Relaxed structures from a DFT study of an N vacancy near the interface of SiO2 on Si3N4

They can include metastable forms and reference structures, such as a clean host or a free molecule. Learned potentials proposed many of the starting structures, and made any amorphous part.

A periodic cell (H11N80O75Si97, charge +2, net moment 1 μB), relaxed in r2SCAN:
263
Lattice="11.3 0 0 0 11.3 0 0.0291 0.0511 25.4063" pbc="T T T"
O 6.324 10.177 0.138
Si 6.899 8.66 0.201
N 1.822 6.481 0.343
Si 3.228 9.751 0.299
O 9.002 5.909 0.382
N 10.746 7.881 0.429
O 10.511 10.6 0.353
Si 9.647 2.278 0.722
O 5.011 5.973 0.831
N 4.211 8.386 0.811
N 1.693 9.28 0.884
O 11.097 2.965 0.996
Si 1.165 2.027 1.086
Si 6.124 4.833 1.109
N 3.796 11.157 1.105
N 8.306 3.116 1.318
Si 3.495 3.831 1.327
Si 5.529 10.93 1.289
Si 10.053 6.614 1.375
N 6.283 1.051 1.658
O 2.576 2.543 1.697
N 5.103 3.539 1.759
N 6.681 8.022 1.821
N 9.287 0.895 1.901
Si 10.638 11.138 1.901
N 11.231 5.511 2.005
Si 1.557 6.14 1.957
Si 7.789 1.613 2.111
N 0.687 0.896 2.267
N 2.736 4.967 2.344
Si 5.064 8.423 2.344
N 7.117 5.33 2.484
Si 1.327 9.193 2.575
Si 5.526 2.176 2.749
Si 8.043 3.911 2.822
N 5.225 10.052 2.819
Si 7.466 6.979 2.888
N 9.193 7.128 2.889
H 10.308 9.032 2.868
N 10.995 9.782 2.897
Si 3.775 11.022 2.89
N 1.501 7.545 3.079
N 7.08 2.576 3.446
Si 11.004 4.601 3.445
H 3.844 6.725 3.437
N 2.409 10.172 3.528
N 4.314 1.264 3.65
N 9.515 3.835 3.737
N 4.568 7.4 3.662
N 0.903 3.421 3.778
Si 0.74 1.69 3.878
Si 2.409 4.242 3.853
H 9.738 1.617 4.166
Si 9.656 6.702 4.514
N 10.558 1.239 4.621
N 11.162 5.987 4.648
N 2.458 5.679 4.733
Si 1.352 6.908 4.71
N 6.978 7.683 4.783
N 1.972 1.108 4.962
N 3.463 3.515 4.995
Si 3.545 1.85 5.124
N 8.41 5.502 5.115
Si 1.935 10.679 5.114
H 7.43 2.43 5.212
Si 5.289 7.237 5.196
Si 9.063 3.957 5.444
Si 8.11 9.056 5.717
N 8.665 10.681 5.715
Si 10.302 11.27 5.669
N 9.274 7.814 5.808
N 0.393 10.239 5.758
N 8.085 2.669 5.973
Si 3.351 4.976 5.951
N 4.941 5.657 6.014
Si 7.901 6.706 6.091
N 1.827 7.683 6.211
H 10.887 4.965 6.336
N 3.075 10.118 6.278
H 5.536 10.684 6.331
N 10.198 4.285 6.64
N 4.986 8.249 6.553
N 4.208 1.522 6.694
Si 3.303 8.491 6.809
Si 4.303 11.121 6.977
N 2.262 5.108 7.339
N 7.37 9.282 7.298
Si 7.925 10.922 7.352
N 10.522 0.284 7.47
Si 5.797 5.242 7.476
N 7.003 6.548 7.494
Si 0.514 10.266 7.497
Si 7.49 2.496 7.562
N 6.083 3.526 7.674
Si 1.819 6.736 7.712
Si 6.206 8.137 7.841
N 6.851 0.855 7.936
N 1.654 0.152 8.102
Si 4.696 2.517 8.108
N 9.299 0.114 8.242
N 0.574 2.999 8.222
Si 10.284 3.768 8.232
N 3.15 7.632 8.316
Si 0.512 1.333 8.428
N 8.938 2.751 8.523
Si 1.943 3.982 8.595
N 4.28 10.852 8.696
N 3.285 3.063 8.876
N 4.868 5.508 8.86
N 0.57 7.013 8.878
Si 5.749 0.352 9.271
Si 0.509 8.697 9.278
Si 2.668 11.007 9.44
Si 9.364 1.385 9.472
N 10.271 4.859 9.535
Si 4.266 6.981 9.463
N 5.591 8.119 9.464
H 5.213 4.936 9.625
N 5.127 1.836 9.733
N 11.02 1.107 9.923
H 9.354 5.01 9.934
N 1.927 9.549 9.961
N 1.682 4.822 10.096
Si 0.251 5.787 10.157
N 6.563 10.542 10.227
Si 3.582 2.301 10.43
N 2.382 1.032 10.63
N 8.41 1.206 10.796
N 11.001 8.782 10.803
Si 8.212 10.745 10.761
H 8.856 7.198 10.864
Si 5.854 9.113 10.856
N 3.821 6.484 11.043
Si 2.875 5.011 11.338
Si 0.606 0.855 11.373
Si 1.254 9.251 11.504
N 3.64 3.486 11.702
Si 10.002 7.647 11.671
N 11.166 6.335 11.764
O 7.058 8.748 11.931
N 4.467 9.165 11.916
Si 3.764 7.629 12.341
N 0.934 10.708 12.283
Si 9.023 1.127 12.421
N 2.045 8.026 12.441
N 8.719 10.713 12.43
N 10.717 1.633 12.523
O 2.152 5.404 12.747
O 5.589 4.721 12.946
Si 1.113 6.636 12.934
N 6.057 11.056 13
Si 7.383 9.916 13.084
Si 4.485 3.544 13.267
N 9.608 8.18 13.254
Si 4.581 10.25 13.328
O 7.938 1.758 13.47
H 10.143 9.014 13.486
O 3.232 11.134 13.511
O 5.309 2.209 13.591
N 4.663 7.053 13.754
Si 1.668 10.78 13.824
Si 6.47 1.159 13.904
Si 6.013 5.949 13.92
O 7.474 6.713 13.851
Si 0.03 1.921 14.1
O 1.102 3.119 14.191
O 0.78 6.899 14.504
Si 8.428 7.904 14.488
O 0.853 0.612 14.583
O 3.534 3.767 14.594
N 7.516 9.368 14.689
O 1.458 9.455 14.687
N 4.819 9.566 14.908
O 10.146 2.139 15.154
Si 4.497 7.928 15.248
O 6.184 5.178 15.341
O 6.449 0.521 15.414
Si 2.189 3.297 15.41
Si 1.486 8.036 15.457
Si 6.27 10.188 15.658
O 3.012 7.632 15.787
O 9.177 7.741 15.902
O 2.398 1.867 16.199
O 5.603 7.42 16.34
O 1.505 4.361 16.467
Si 6.32 5.998 16.73
Si 10.192 1.973 16.766
O 10.503 5.795 16.834
O 0.799 8.246 16.891
O 0.064 0.965 17.215
O 8.715 1.512 17.164
Si 9.313 6.809 17.22
O 7.819 6.156 17.321
O 6.134 9.997 17.263
Si 1.669 0.907 17.35
Si 0.181 4.649 17.408
O 10.532 3.357 17.488
O 1.962 10.587 17.463
O 5.469 5.161 17.775
Si 1.214 9.27 18.098
O 4.672 2.804 18.364
Si 7.957 1.797 18.554
O 7.273 3.268 18.572
O 9.676 7.543 18.633
Si 5.809 10.792 18.649
O 2.239 1.604 18.702
Si 5.794 3.916 18.739
O 11.097 9.739 18.737
O 4.347 0.171 18.771
O 6.805 0.727 18.753
O 0.551 5.055 18.914
Si 3.803 1.662 19.121
O 2.093 8.412 19.19
Si 9.98 8.871 19.532
O 9.044 1.52 19.712
O 8.558 9.595 19.765
O 6.022 9.847 19.955
O 5.725 4.597 20.199
O 3.832 6.554 20.206
Si 0.719 4.971 20.514
Si 2.503 7.469 20.466
O 3.899 2.121 20.667
O 1.813 3.807 20.762
O 1.305 6.446 20.919
Si 7.373 9.851 20.855
O 10.608 8.762 21.044
Si 4.826 5.603 21.087
Si 8.967 1.001 21.241
O 10.641 4.558 21.327
Si 3.121 3.243 21.523
O 7.676 11.324 21.51
O 10.255 0.088 21.599
O 2.896 8.449 21.715
O 3.971 4.55 21.989
O 5.786 6.527 21.989
O 7.289 8.707 22.009
O 8.949 2.409 22.053
Si 10.858 9.983 22.11
O 1.139 10.279 22.353
Si 10.033 3.545 22.475
O 2.663 2.45 22.837
Si 6.819 7.399 22.856
Si 2.205 9.219 22.942
O 11.27 2.668 23.025
O 8.093 6.479 23.286
O 10.169 9.493 23.494
Si 1.399 2.919 23.688
O 9.329 4.307 23.738
O 1.448 4.602 23.784
O 1.296 8.159 23.787
O 3.695 6.547 24.007
O 3.232 9.838 24.061
Si 8.331 5.361 24.441
N 6.127 7.8 24.389
Si 2.558 5.497 24.57
H 9.558 1.807 24.773
O 1.491 1.872 24.936
O 6.92 4.786 25.059
Si 4.719 7.18 25.123
Si 9.99 9.288 25.07
O 3.397 4.249 25.191
O 8.472 8.905 25.339
Si 1.103 7.999 25.371

A periodic cell (H11N80O75Si97, charge +3), relaxed in r2SCAN:
263
Lattice="11.3 0 0 0 11.3 0 0.0291 0.0511 25.4063" pbc="T T T"
O 6.295 10.171 0.142
Si 6.88 8.658 0.195
N 1.793 6.459 0.336
Si 3.205 9.736 0.302
O 8.967 5.907 0.388
N 10.724 7.87 0.422
O 10.498 10.593 0.36
Si 9.617 2.258 0.725
O 4.995 5.96 0.825
N 4.189 8.369 0.801
N 1.671 9.258 0.887
O 11.072 2.939 0.988
Si 1.143 2.008 1.1
Si 6.103 4.814 1.105
N 3.766 11.14 1.115
N 8.28 3.099 1.329
Si 3.471 3.814 1.336
Si 5.5 10.915 1.297
Si 10.03 6.604 1.369
N 6.255 1.033 1.673
O 2.547 2.534 1.723
N 5.079 3.524 1.767
N 6.66 8.011 1.811
N 9.258 0.875 1.911
Si 10.609 11.123 1.91
N 11.202 5.494 2.005
Si 1.528 6.123 1.952
Si 7.762 1.596 2.122
N 0.653 0.884 2.286
N 2.712 4.959 2.347
Si 5.04 8.401 2.331
N 7.093 5.314 2.484
Si 1.295 9.172 2.574
Si 5.498 2.16 2.757
Si 8.017 3.894 2.83
N 5.193 10.026 2.825
Si 7.445 6.963 2.868
N 9.171 7.122 2.88
H 10.277 9.016 2.867
N 10.967 9.764 2.903
Si 3.743 10.998 2.896
N 1.468 7.525 3.082
Si 10.973 4.585 3.445
H 3.828 6.68 3.395
N 7.051 2.561 3.457
N 2.37 10.152 3.536
N 4.537 7.365 3.637
N 4.283 1.24 3.656
N 9.492 3.811 3.748
N 0.87 3.408 3.785
Si 2.376 4.226 3.848
Si 0.696 1.68 3.889
H 9.7 1.631 4.21
Si 9.633 6.695 4.5
N 10.518 1.239 4.657
N 2.424 5.657 4.742
N 11.129 5.966 4.655
Si 1.317 6.884 4.71
N 6.943 7.666 4.77
N 1.93 1.092 4.968
N 3.431 3.494 4.988
Si 3.502 1.832 5.112
N 8.395 5.491 5.102
Si 1.874 10.666 5.109
H 7.415 2.428 5.189
Si 5.251 7.205 5.168
Si 9.044 3.953 5.456
Si 8.068 9.046 5.689
N 8.612 10.677 5.731
Si 10.238 11.273 5.703
N 9.24 7.813 5.788
N 0.331 10.245 5.777
Si 3.319 4.946 5.947
N 8.059 2.663 5.964
N 4.908 5.628 6.004
Si 7.875 6.695 6.064
N 1.786 7.651 6.225
N 3 10.095 6.287
H 5.474 10.661 6.274
H 10.806 4.996 6.425
N 4.939 8.221 6.526
N 4.153 1.504 6.692
N 10.129 4.294 6.706
Si 3.261 8.467 6.799
Si 4.247 11.099 6.93
N 7.319 9.25 7.268
N 2.233 5.067 7.352
Si 7.877 10.874 7.368
N 10.424 0.229 7.544
Si 7.457 2.464 7.539
Si 5.774 5.212 7.452
N 6.979 6.515 7.464
Si 0.46 10.25 7.504
N 6.051 3.496 7.668
Si 1.806 6.698 7.718
Si 6.181 8.093 7.785
N 6.793 0.827 7.885
N 1.567 0.157 8.122
Si 4.661 2.496 8.092
N 0.52 2.96 8.282
Si 10.227 3.718 8.283
N 3.135 7.61 8.317
N 9.215 11.281 8.354
Si 0.383 1.295 8.482
N 8.903 2.655 8.524
Si 1.909 3.94 8.606
N 4.227 10.809 8.649
N 4.862 5.493 8.849
N 3.271 3.05 8.891
N 0.565 6.974 8.905
Si 5.678 0.308 9.176
Si 0.516 8.669 9.257
Si 4.277 6.974 9.441
N 5.632 8.097 9.425
Si 2.625 11.007 9.408
Si 9.21 1.294 9.555
N 10.25 4.806 9.607
H 5.229 4.933 9.612
N 5.095 1.78 9.722
N 1.926 9.538 9.945
N 10.893 1.058 9.988
H 9.335 5 9.99
N 1.688 4.789 10.125
Si 0.258 5.74 10.177
N 6.58 10.574 10.174
Si 3.566 2.283 10.433
N 2.339 1.033 10.614
N 10.999 8.779 10.789
Si 6.016 9.065 10.785
N 8.23 1.5 10.919
H 8.888 7.128 10.851
N 3.849 6.488 11.03
Si 2.91 5.005 11.338
Si 7.293 0.138 11.445
Si 0.603 0.872 11.361
Si 1.257 9.272 11.482
Si 10.056 7.604 11.594
N 3.648 3.457 11.729
N 11.213 6.343 11.805
O 7.272 8.747 11.833
N 4.651 9.157 11.844
Si 3.841 7.673 12.29
N 0.898 10.715 12.266
Si 9.143 1.322 12.44
N 2.117 8.085 12.421
N 8.724 10.926 12.352
N 10.821 1.76 12.519
N 6.079 0.135 12.697
O 2.211 5.433 12.756
O 5.547 4.748 12.942
Si 1.205 6.684 12.929
Si 8.177 9.513 12.985
Si 4.775 10.344 13.137
N 9.501 8.275 13.183
Si 4.462 3.564 13.319
O 3.332 11.053 13.335
O 8.037 1.955 13.483
H 10.291 8.758 13.625
N 4.716 7.108 13.716
Si 1.772 10.834 13.726
O 5.377 2.352 13.829
Si 6.582 1.316 13.889
Si 5.979 5.94 13.938
O 7.5 6.637 13.895
Si 0.134 2.014 14.107
O 1.213 0.855 14.388
O 0.963 3.353 14.412
O 0.814 7.031 14.471
O 3.48 3.803 14.609
Si 8.413 7.773 14.611
N 7.702 9.338 14.626
O 1.394 9.606 14.685
N 5.051 9.669 14.718
O 10.205 1.873 15.122
Si 4.601 8.069 15.15
O 6.679 0.513 15.281
O 6.106 5.199 15.371
Si 1.539 8.173 15.427
Si 2.182 3.4 15.525
Si 6.457 10.22 15.549
O 3.101 7.885 15.681
O 9.331 7.662 15.891
O 2.356 1.959 16.303
O 5.663 7.507 16.27
O 1.665 4.526 16.602
Si 10.271 1.879 16.745
Si 6.294 6.054 16.738
O 10.507 5.719 16.881
O 0.873 8.258 16.876
O 6.242 10.058 17.15
O 0.092 0.829 17.225
O 8.766 1.583 17.17
O 10.761 3.268 17.349
O 7.82 6.211 17.266
Si 9.358 6.761 17.267
Si 1.697 0.892 17.41
Si 0.265 4.645 17.458
O 2.035 10.572 17.5
O 5.471 5.249 17.822
Si 1.266 9.257 18.121
O 4.666 2.852 18.361
O 7.275 3.317 18.536
Si 7.988 1.857 18.551
Si 5.875 10.819 18.565
O 4.414 0.207 18.684
O 6.857 0.76 18.701
Si 5.793 3.957 18.745
O 9.707 7.517 18.652
O 11.135 9.705 18.738
O 2.262 1.568 18.769
O 0.487 5.019 18.989
Si 3.844 1.67 19.123
O 2.114 8.368 19.202
Si 10.015 8.857 19.548
O 9.053 1.58 19.724
O 8.588 9.578 19.744
O 6.065 9.844 19.85
O 5.74 4.59 20.219
O 3.828 6.518 20.235
Si 2.509 7.441 20.499
Si 0.724 4.943 20.58
O 3.949 2.107 20.674
O 1.836 3.785 20.778
Si 7.38 9.837 20.812
O 1.309 6.424 20.958
Si 4.828 5.577 21.119
O 10.626 8.751 21.058
Si 8.963 1.002 21.238
O 10.65 4.531 21.388
Si 3.14 3.206 21.541
O 7.669 11.316 21.46
O 10.248 0.076 21.574
O 2.895 8.444 21.727
O 3.99 4.509 22.018
O 5.781 6.513 22.005
O 7.267 8.696 21.967
O 8.938 2.385 22.087
Si 10.857 9.985 22.118
O 1.137 10.283 22.356
Si 10.027 3.514 22.522
O 2.656 2.4 22.836
Si 6.815 7.398 22.852
Si 2.196 9.216 22.948
O 11.259 2.626 23.063
O 8.087 6.474 23.287
O 10.156 9.503 23.495
Si 1.401 2.882 23.699
O 9.314 4.288 23.768
O 1.45 4.568 23.771
O 1.28 8.155 23.784
O 3.677 6.527 24.004
O 3.218 9.836 24.067
Si 8.309 5.353 24.445
N 6.114 7.798 24.38
Si 2.543 5.475 24.569
H 9.514 1.781 24.78
O 1.502 1.849 24.957
O 6.899 4.77 25.056
Si 4.706 7.166 25.112
Si 9.973 9.286 25.07
O 3.378 4.229 25.2
O 8.452 8.91 25.332
Si 1.082 7.982 25.366

A periodic cell (H11N80O75Si97, charge +3), relaxed in r2SCAN:
263
Lattice="11.3 0 0 0 11.3 0 0.0291 0.0511 25.4063" pbc="T T T"
O 6.258 10.12 0.127
Si 6.857 8.611 0.206
N 1.785 6.447 0.314
Si 3.182 9.712 0.281
O 10.506 10.559 0.347
O 8.957 5.868 0.353
N 10.703 7.846 0.415
Si 9.616 2.207 0.678
O 4.982 5.913 0.785
N 4.154 8.337 0.775
N 1.659 9.242 0.885
O 11.053 2.916 0.968
Si 6.091 4.757 1.043
Si 1.128 1.99 1.057
N 3.745 11.113 1.118
N 8.269 3.036 1.264
Si 3.454 3.795 1.305
Si 5.482 10.888 1.274
Si 9.992 6.58 1.353
N 6.241 0.997 1.646
O 2.532 2.51 1.682
N 5.062 3.477 1.718
N 6.598 7.954 1.812
N 9.255 0.832 1.885
Si 1.518 6.107 1.925
Si 10.615 11.092 1.896
N 11.192 5.49 1.976
Si 7.756 1.551 2.081
N 0.658 0.863 2.249
N 2.706 4.942 2.325
Si 4.984 8.362 2.327
N 7.079 5.231 2.406
Si 1.292 9.165 2.579
Si 5.497 2.137 2.732
Si 8.014 3.845 2.757
N 5.152 10.005 2.785
Si 7.359 6.867 2.878
N 9.107 7.05 2.86
H 10.27 9.001 2.874
N 10.967 9.741 2.898
Si 3.72 11.006 2.914
N 1.473 7.515 3.049
N 7.06 2.52 3.415
Si 10.968 4.588 3.41
H 3.603 6.804 3.389
N 4.37 7.411 3.636
N 2.355 10.155 3.553
N 4.284 1.238 3.658
N 0.864 3.412 3.747
N 9.473 3.829 3.692
Si 0.706 1.681 3.847
Si 2.37 4.226 3.833
H 9.687 1.466 4.051
Si 9.629 6.681 4.467
N 10.52 1.257 4.581
N 11.14 6.002 4.627
N 6.784 7.226 4.558
N 2.397 5.651 4.728
Si 1.329 6.907 4.684
N 1.933 1.111 4.955
N 3.398 3.498 4.998
Si 3.51 1.84 5.132
Si 5.176 7.092 5.104
Si 1.886 10.683 5.149
H 7.37 2.438 5.228
N 8.536 5.486 5.229
Si 9.077 3.89 5.406
N 9.128 7.845 5.682
Si 10.418 0.246 5.898
Si 7.732 6.729 5.91
N 0.367 10.289 5.856
N 8.046 2.677 5.966
Si 3.26 4.951 5.962
N 4.836 5.608 6.036
N 1.844 7.713 6.165
Si 8.528 9.25 6.203
N 8.855 10.857 6.208
H 10.991 4.8 6.253
N 3.102 10.164 6.27
H 5.567 10.682 6.415
N 4.997 8.198 6.482
N 10.293 4.128 6.562
N 4.205 1.553 6.707
Si 3.318 8.532 6.75
Si 4.318 11.155 7.005
N 2.227 5.185 7.362
N 6.965 6.572 7.402
N 10.78 0.69 7.48
Si 5.769 5.26 7.465
N 7.435 9.289 7.492
Si 7.503 2.508 7.576
Si 0.526 10.515 7.588
N 6.095 3.562 7.688
Si 1.797 6.824 7.694
Si 6.206 8.129 7.819
Si 8.003 10.938 7.815
N 6.856 0.91 7.98
Si 4.691 2.572 8.117
N 1.78 0.261 8.209
Si 10.302 3.777 8.218
N 0.617 3.134 8.3
N 3.155 7.708 8.293
Si 0.618 1.464 8.479
N 9.002 2.677 8.488
Si 1.969 4.098 8.653
N 4.316 10.884 8.725
N 3.294 3.146 8.907
N 4.872 5.575 8.863
N 0.571 7.133 8.874
N 8.966 11.05 9.204
Si 5.726 0.428 9.287
Si 0.532 8.831 9.29
N 5.594 8.182 9.449
N 10.256 4.96 9.453
Si 4.269 7.046 9.467
Si 2.745 11.061 9.523
Si 9.486 1.408 9.576
H 5.213 5.007 9.633
N 5.128 1.91 9.743
H 9.33 5.18 9.798
N 11.156 1.246 10.015
N 1.998 9.588 10.004
N 1.692 4.937 10.132
Si 0.243 5.877 10.135
N 6.527 10.653 10.29
Si 3.613 2.377 10.468
N 2.484 1.074 10.736
Si 8.111 11.148 10.708
N 11.061 8.87 10.842
N 8.494 1.543 10.942
H 8.886 7.34 10.854
Si 5.875 9.169 10.855
N 3.839 6.546 11.05
Si 2.891 5.079 11.373
Si 0.702 0.924 11.455
Si 1.317 9.295 11.546
N 3.671 3.563 11.73
Si 10.031 7.75 11.682
N 11.171 6.415 11.753
O 7.06 8.763 11.921
N 4.484 9.217 11.923
N 1.028 10.752 12.336
N 8.734 10.77 12.267
Si 3.795 7.677 12.355
Si 9.107 1.203 12.499
N 2.079 8.058 12.474
N 10.803 1.644 12.624
O 2.161 5.451 12.779
O 5.643 4.774 12.928
Si 1.122 6.681 12.946
Si 7.447 9.952 13.02
N 6.108 11.092 13.026
Si 4.55 3.593 13.286
N 9.646 8.268 13.271
Si 4.631 10.285 13.336
H 10.217 9.068 13.537
O 8.046 1.687 13.645
O 5.408 2.266 13.572
O 3.294 11.167 13.606
O 7.52 6.783 13.839
N 4.711 7.084 13.753
Si 6.079 5.988 13.908
Si 1.725 10.808 13.899
Si 6.52 1.184 13.958
Si 0.122 1.951 14.18
O 1.243 3.102 14.19
O 0.778 6.935 14.513
Si 8.471 7.958 14.501
O 3.628 3.799 14.636
O 0.888 0.608 14.678
N 7.576 9.439 14.658
O 1.507 9.463 14.719
N 4.888 9.552 14.9
O 10.261 2.272 15.226
O 6.262 5.2 15.314
Si 4.531 7.919 15.268
Si 2.277 3.312 15.448
O 6.415 0.547 15.462
Si 1.509 8.042 15.481
Si 6.319 10.212 15.668
O 3.042 7.631 15.787
O 9.194 7.766 15.918
O 2.457 1.882 16.244
O 5.641 7.412 16.345
O 1.542 4.37 16.477
Si 6.366 5.987 16.727
Si 10.245 2.028 16.828
O 10.534 5.795 16.821
O 0.823 8.246 16.91
O 8.752 1.562 17.153
Si 9.348 6.808 17.224
O 0.095 0.988 17.254
O 7.858 6.149 17.324
O 6.166 9.971 17.258
Si 1.699 0.915 17.38
Si 0.229 4.677 17.434
O 1.976 10.589 17.477
O 10.591 3.382 17.603
O 5.497 5.133 17.738
Si 1.22 9.28 18.12
O 4.687 2.793 18.357
Si 7.976 1.794 18.545
O 7.287 3.26 18.59
O 9.703 7.537 18.636
Si 5.829 10.781 18.64
O 6.833 0.709 18.71
O 2.261 1.594 18.739
Si 5.806 3.906 18.732
O 11.097 9.746 18.743
O 4.37 0.164 18.757
O 0.615 5.139 18.918
Si 3.831 1.653 19.129
O 2.085 8.414 19.211
Si 9.986 8.867 19.537
O 9.059 1.487 19.697
O 8.557 9.577 19.767
O 6.024 9.834 19.944
O 5.717 4.605 20.179
O 3.818 6.55 20.202
Si 0.739 4.98 20.52
Si 2.498 7.468 20.483
O 3.935 2.116 20.673
O 1.825 3.801 20.746
Si 7.369 9.84 20.853
O 1.314 6.445 20.972
O 10.607 8.75 21.048
Si 4.813 5.595 21.075
Si 8.953 0.989 21.23
O 10.649 4.545 21.302
Si 3.128 3.229 21.514
O 7.657 11.32 21.497
O 10.23 0.074 21.614
O 2.894 8.459 21.723
O 8.927 2.408 22.02
O 3.973 4.537 21.986
O 5.769 6.524 21.972
O 7.277 8.703 22.014
Si 10.829 9.969 22.119
Si 10.027 3.529 22.439
O 1.106 10.278 22.368
O 2.654 2.428 22.819
Si 6.805 7.385 22.837
Si 2.178 9.218 22.936
O 11.251 2.63 22.988
O 8.074 6.46 23.269
O 10.118 9.466 23.491
Si 1.376 2.884 23.655
O 9.326 4.286 23.708
O 1.412 4.569 23.752
O 1.271 8.154 23.78
O 3.657 6.511 23.975
O 3.2 9.845 24.057
Si 8.306 5.32 24.402
N 6.104 7.759 24.378
Si 2.519 5.462 24.537
H 9.544 1.721 24.733
O 1.466 1.839 24.91
O 6.891 4.722 24.997
Si 4.687 7.127 25.089
Si 9.948 9.258 25.066
O 3.348 4.214 25.172
Si 1.058 7.963 25.355
O 8.432 8.893 25.383
